Relaxed structures: RuAl(110) on ZrO2(100) (polar orthorhombic hafnia structure)

The metal film is strained to fit the substrate, and the learned potential PET-MAD placed it. DFT then relaxed the substrate's upper half and the film's two nearest planes, with the rest of the film rigid.

The substrate's slab alone (48 O and 24 Zr atoms), relaxed in r2SCAN+rVV10:
72
Lattice="0 5.0843 0 -15.184 0 0 0 0 29.0365" pbc="T T F"
O -15.154 1.287 5.5
O -10.093 1.287 5.5
O -5.031 1.287 5.5
O -12.684 4.002 5.714
O -7.622 4.002 5.714
O -2.561 4.002 5.714
Zr -13.97 2.564 6.45
Zr -8.908 2.564 6.45
Zr -3.847 2.564 6.45
Zr -11.346 0.098 6.616
Zr -6.284 0.098 6.616
Zr -1.223 0.098 6.616
O -12.431 1.661 7.29
O -7.37 1.661 7.29
O -2.308 1.661 7.29
O -15.071 3.856 7.591
O -10.01 3.856 7.591
O -4.948 3.856 7.591
O -15.068 1.322 8.09
O -10.007 1.322 8.09
O -4.946 1.322 8.09
O -12.39 4.3 8.458
O -7.329 4.3 8.458
O -2.267 4.3 8.458
Zr -11.341 2.582 9.055
Zr -6.279 2.582 9.055
Zr -1.218 2.582 9.055
Zr -14.02 0.035 9.337
Zr -8.959 0.035 9.337
Zr -3.897 0.035 9.337
O -13.007 1.831 9.902
O -7.946 1.831 9.902
O -2.885 1.831 9.902
O -10.316 3.813 10.425
O -5.255 3.813 10.425
O -0.193 3.813 10.425
O -10.316 1.271 10.615
O -5.255 1.271 10.615
O -0.193 1.271 10.615
O -12.991 4.337 11.105
O -7.93 4.337 11.105
O -2.869 4.337 11.105
Zr -14.019 2.571 11.699
Zr -8.958 2.571 11.699
Zr -3.896 2.571 11.699
Zr -11.344 0.028 11.976
Zr -6.282 0.028 11.976
Zr -1.221 0.028 11.976
O -12.399 1.733 12.58
O -7.338 1.733 12.58
O -2.277 1.733 12.58
O -15.068 3.861 12.944
O -10.007 3.861 12.944
O -4.945 3.861 12.944
O -15.075 1.308 13.447
O -10.014 1.308 13.447
O -4.953 1.308 13.447
O -12.438 4.185 13.733
O -7.377 4.185 13.733
O -2.315 4.185 13.733
Zr -11.348 2.631 14.419
Zr -6.286 2.631 14.419
Zr -1.225 2.631 14.419
Zr -13.97 0.013 14.579
Zr -8.909 0.013 14.579
Zr -3.847 0.013 14.579
O -12.682 1.448 15.32
O -7.621 1.448 15.32
O -2.559 1.448 15.32
O -15.157 3.823 15.531
O -10.095 3.823 15.531
O -5.034 3.823 15.531

The strained film alone (24 Al and 24 Ru atoms), relaxed in r2SCAN+rVV10:
48
Lattice="0 5.0843 0 -15.184 0 0 0 0 29.0365" pbc="T T F"
Ru -12.695 0.759 17.887
Ru -5.103 0.759 17.887
Al -7.634 1.606 17.907
Al -0.042 1.606 17.907
Ru -10.164 2.454 17.887
Ru -2.572 2.454 17.887
Al -12.695 3.301 17.907
Al -5.103 3.301 17.907
Ru -7.634 4.149 17.887
Ru -0.042 4.149 17.887
Al -10.164 4.996 17.907
Al -2.572 4.996 17.907
Ru -8.899 0.758 19.966
Ru -1.307 0.758 19.966
Al -11.429 1.606 19.958
Al -3.837 1.606 19.958
Ru -13.96 2.453 19.966
Ru -6.368 2.453 19.966
Al -8.899 3.3 19.958
Al -1.307 3.3 19.958
Ru -11.429 4.148 19.966
Ru -3.837 4.148 19.966
Al -13.96 4.995 19.958
Al -6.368 4.995 19.958
Ru -12.695 0.758 22.026
Ru -5.103 0.758 22.026
Al -7.634 1.606 22.026
Al -0.042 1.606 22.026
Ru -10.164 2.453 22.026
Ru -2.572 2.453 22.026
Al -12.695 3.301 22.026
Al -5.103 3.301 22.026
Ru -7.634 4.148 22.026
Ru -0.042 4.148 22.026
Al -10.164 4.995 22.026
Al -2.572 4.995 22.026
Ru -8.899 0.758 24.131
Ru -1.307 0.758 24.131
Al -11.43 1.606 24.131
Al -3.838 1.606 24.131
Ru -13.96 2.453 24.131
Ru -6.368 2.453 24.131
Al -8.899 3.301 24.131
Al -1.307 3.301 24.131
Ru -11.43 4.148 24.131
Ru -3.838 4.148 24.131
Al -13.96 4.995 24.131
Al -6.368 4.995 24.131
